Relaxed crystal structures

Fe3NiPt2 (C2/m), relaxed in r2SCAN:
{"group": "C2/m", "cell": {"a": 13.61, "b": 2.683, "c": 4.547, "beta": 107.68}, "sites": [["Fe", "2a", 0, 0, 0], ["Ni", "2d", 0, 0.5, 0.5], ["Fe", "4i", 0.1568, 0, 0.8036], ["Pt", "4i", 0.6634, 0, 0.3068]]}
